Relaxed structures: Pm-3m VIr3(111) on I4/mmm TaNi2(110)

3 cells of VIr3(111) on 4 of TaNi2(110), with [11-2] along [1-10]; the film is strained by −3.1% and −4.7% in the plane and +1.5% along its normal. The learned potential PET-MAD placed the film on the substrate, for up to three pairs of terminations. DFT then relaxed up to 6 Å on each side of the interface, with the rest of the substrate held and the rest of the film rigid, and the same atoms of each slab alone.

The interface (54 Ir, 48 Ni, 24 Ta and 18 V atoms), relaxed in r2SCAN+rVV10:
144
Lattice="8.8666 0 0 -4.4333 7.8066 0 0 0 38.4" pbc="T T F"
Ta 2.215 0 7.073
Ta 6.648 0 7.073
Ni 0 1.278 7.137
Ni 4.433 1.278 7.137
Ni 2.216 2.622 7.138
Ni 6.649 2.622 7.138
Ta -0.002 3.904 7.073
Ta 4.431 3.904 7.073
Ni -2.217 5.181 7.137
Ni 2.216 5.181 7.137
Ni -0.001 6.525 7.138
Ni 4.433 6.525 7.138
Ni 2.205 1.28 9.242
Ni 6.638 1.28 9.242
Ni -0.013 2.622 9.238
Ni 4.421 2.622 9.238
Ni -0.012 5.184 9.242
Ni 4.421 5.184 9.242
Ni -2.229 6.525 9.238
Ni 2.204 6.525 9.238
Ta 4.426 0 9.26
Ta 8.859 0 9.26
Ta 2.209 3.903 9.26
Ta 6.643 3.903 9.26
Ta 2.217 0 11.465
Ta 6.65 0 11.465
Ni 0 1.301 11.465
Ni 4.433 1.301 11.465
Ni 2.217 2.602 11.465
Ni 6.65 2.602 11.465
Ta 0 3.903 11.465
Ta 4.433 3.903 11.465
Ni -2.217 5.204 11.465
Ni 2.217 5.204 11.465
Ni 0 6.506 11.465
Ni 4.433 6.506 11.465
Ta 8.846 0.002 13.681
Ni 2.169 1.306 13.684
Ni 6.6 1.305 13.679
Ni -0.047 2.599 13.683
Ni 4.385 2.599 13.673
Ta 2.198 3.904 13.686
Ta 6.629 3.905 13.682
Ni -0.048 5.208 13.682
Ni 4.384 5.21 13.679
Ni -2.263 6.503 13.678
Ni 2.171 6.502 13.682
Ta -0.021 7.805 13.68
Ta 6.694 0 15.873
Ni 0.128 1.313 15.904
Ni 4.553 1.312 15.892
Ni 2.342 2.594 15.905
Ni 6.774 2.589 15.901
Ta 0.035 3.903 15.875
Ta 4.491 3.901 15.875
Ni -2.092 5.217 15.902
Ni 2.346 5.215 15.903
Ni 0.126 6.494 15.901
Ni 4.553 6.494 15.896
Ta -2.174 7.805 15.873
Ta 4.275 0.029 18.061
Ni 2.027 1.301 18.102
Ni 6.496 1.303 18.083
Ni -0.197 2.567 18.095
Ni 4.21 2.616 18.086
Ta 2.022 3.905 18.073
Ta 6.476 3.903 18.111
Ni -0.203 5.242 18.094
Ni 4.215 5.189 18.087
Ni -2.372 6.501 18.084
Ni 2.023 6.501 18.101
Ta 4.271 7.78 18.067
Ir 1.303 0.009 20.272
Ir 3.479 1.301 20.28
Ir 1.293 2.585 20.289
Ir 5.699 2.575 20.275
Ir -0.899 3.9 20.257
Ir 1.291 5.219 20.294
Ir 5.7 5.226 20.27
Ir 3.481 6.5 20.281
Ir 1.3 7.793 20.269
V 7.914 1.339 20.41
V 3.541 3.902 20.393
V -0.952 6.466 20.408
V 6.439 3.9 22.39
Ir 8.656 0.002 22.486
V 2.005 1.299 22.491
Ir 6.437 1.306 22.536
Ir -0.221 2.605 22.547
Ir 4.229 2.598 22.546
Ir 2.01 3.901 22.49
Ir -0.222 5.19 22.542
Ir -2.431 6.494 22.532
V 2.003 6.499 22.485
Ir -0.209 7.794 22.493
Ir 4.231 5.199 22.556
Ir 0.521 1.291 24.743
Ir 2.729 2.594 24.743
Ir 2.73 5.2 24.744
Ir 0.521 6.499 24.745
Ir -1.698 7.804 24.739
Ir 2.735 7.796 24.74
V 4.95 1.295 24.842
Ir 7.167 2.594 24.761
V 0.517 3.895 24.848
Ir 4.951 3.894 24.764
Ir -1.7 5.201 24.759
V 4.95 6.497 24.843
V 7.897 1.29 26.942
V 3.464 3.893 26.942
V -0.969 6.495 26.942
Ir 3.464 1.292 26.998
Ir 1.245 2.593 27.001
Ir 5.681 2.591 27.001
Ir -0.969 3.895 26.998
Ir 1.247 5.194 27.001
Ir 5.678 5.195 27.001
Ir 3.464 6.497 26.998
Ir -3.186 7.796 27.001
Ir 1.245 7.797 27.001
Ir 6.415 1.291 29.218
Ir -0.24 2.587 29.212
Ir 4.192 2.594 29.213
Ir 1.982 3.893 29.218
Ir -0.241 5.197 29.213
Ir 4.193 5.19 29.212
Ir -2.452 6.495 29.218
Ir -0.24 7.792 29.212
Ir 4.192 7.799 29.213
V 1.977 1.29 29.326
V 6.41 3.892 29.326
V 1.977 6.494 29.326
V 4.931 1.288 31.338
V 0.497 3.891 31.338
V 4.931 6.493 31.338
Ir 2.697 0.006 31.4
Ir 0.511 1.289 31.397
Ir 2.701 2.569 31.401
Ir 7.131 2.608 31.4
Ir 4.944 3.891 31.397
Ir -1.732 5.171 31.401
Ir 2.697 5.21 31.4
Ir 0.511 6.494 31.397
Ir 2.701 7.774 31.401

The strained slab of Pm-3m VIr3(111) alone (54 Ir and 18 V atoms), relaxed in r2SCAN+rVV10:
72
Lattice="8.8666 0 0 -4.4333 7.8066 0 0 0 25.6" pbc="T T F"
Ir 1.305 0.032 7.235
Ir 3.492 1.309 7.235
Ir 1.307 2.59 7.226
Ir 5.738 2.635 7.235
Ir -0.941 3.911 7.235
Ir 1.305 5.237 7.235
Ir 5.74 5.192 7.226
Ir 3.492 6.514 7.235
Ir 1.307 7.795 7.226
V 7.939 1.305 7.323
V 3.506 3.907 7.323
V -0.927 6.51 7.323
V 2.029 1.322 9.281
V 6.463 3.924 9.281
V 2.029 6.526 9.281
Ir 6.452 1.305 9.445
Ir 2.019 3.907 9.445
Ir -2.414 6.509 9.445
Ir 4.239 0.009 9.479
Ir 8.673 0.004 9.458
Ir -0.195 2.611 9.48
Ir 4.24 2.606 9.458
Ir -0.194 5.208 9.458
Ir 4.239 5.213 9.48
Ir 2.745 0.004 11.661
Ir 7.18 0.003 11.664
Ir 0.533 1.304 11.669
V 4.963 1.304 11.739
Ir 2.747 2.605 11.664
Ir 7.178 2.607 11.661
V 0.53 3.906 11.739
Ir 4.967 3.906 11.669
Ir -1.687 5.207 11.664
Ir 2.745 5.209 11.661
Ir 0.533 6.508 11.669
V 4.963 6.508 11.739
Ir 1.26 0.001 13.916
Ir 5.691 0.002 13.916
Ir 3.476 1.304 13.913
V 7.91 1.302 13.857
Ir 1.257 2.604 13.916
Ir 5.693 2.603 13.916
Ir -0.957 3.906 13.913
V 3.476 3.905 13.857
Ir 1.26 5.205 13.916
Ir 5.691 5.207 13.916
V -0.957 6.507 13.857
Ir 3.476 6.509 13.913
Ir 8.638 0.004 16.128
Ir 6.427 1.303 16.133
Ir -0.227 2.599 16.127
Ir 4.204 2.606 16.128
Ir 1.994 3.905 16.133
Ir -0.229 5.208 16.128
Ir 4.206 5.202 16.127
Ir -2.439 6.507 16.133
Ir -0.227 7.804 16.127
V 1.99 1.302 16.241
V 6.423 3.904 16.241
V 1.99 6.506 16.241
Ir 2.71 0.018 18.315
Ir 0.523 1.301 18.312
V 4.943 1.3 18.253
Ir 2.714 2.581 18.317
Ir 7.143 2.62 18.315
V 0.51 3.903 18.253
Ir 4.957 3.903 18.312
Ir -1.72 5.183 18.317
Ir 2.71 5.222 18.315
Ir 0.523 6.505 18.312
V 4.943 6.505 18.253
Ir 2.714 7.786 18.317
